Relaxed structures from a DFT study of the gas-phase oxidative addition MoCp2 + SiH4 → MoH(SiH3)Cp2

They can include metastable forms and fragments. Learned potentials proposed many of the starting structures.

A free molecule (10 C, 14 H, 1 Mo and 1 Si atoms, singlet), relaxed in ωB97X-D3(BJ):
26
pbc="F F F"
Mo -0.061 -0.016 -0.196
C 1.883 0.158 -1.291
H 2.391 -0.707 -1.713
C 0.925 0.975 -1.975
H 0.588 0.868 -3.003
C 0.555 2.011 -1.07
H -0.163 2.804 -1.267
C 1.277 1.84 0.15
H 1.25 2.508 1.008
C 2.096 0.688 0.022
H 2.779 0.306 0.779
C -1.866 -1.42 -0.023
H -2.892 -1.063 -0.089
C -1.052 -1.831 -1.117
H -1.359 -1.901 -2.158
C 0.216 -2.207 -0.564
H 1.06 -2.598 -1.129
C 0.179 -2.024 0.855
H 0.977 -2.241 1.563
C -1.116 -1.546 1.185
H -1.488 -1.363 2.192
H -1.454 0.862 -0.537
Si -1.001 1.238 1.736
H -0.234 1.087 3.02
H -2.403 0.853 2.096
H -1.084 2.718 1.526

The reactants' complex (10 C, 14 H, 1 Mo and 1 Si atoms, triplet), relaxed in ωB97X-D3(BJ):
26
pbc="F F F"
Mo -0.43 0.197 0.582
C -0.293 1.995 -0.898
H -0.422 1.893 -1.975
C -1.334 2.205 0.056
H -2.391 2.343 -0.173
C -0.732 2.265 1.36
H -1.245 2.484 2.296
C 0.684 2.084 1.191
H 1.434 2.108 1.981
C 0.942 1.922 -0.202
H 1.918 1.75 -0.654
C 0 -1.611 1.896
H 0.732 -1.604 2.703
C 0.236 -2.046 0.559
H 1.191 -2.384 0.158
C -0.978 -1.94 -0.168
H -1.112 -2.19 -1.22
C -1.986 -1.438 0.711
H -3.035 -1.287 0.459
C -1.383 -1.234 2.001
H -1.897 -0.924 2.91
Si 2.015 -0.915 -2.709
H 2.753 -0.729 -1.435
H 2.987 -1.215 -3.794
H 1.275 0.323 -3.054
H 1.071 -2.053 -2.582
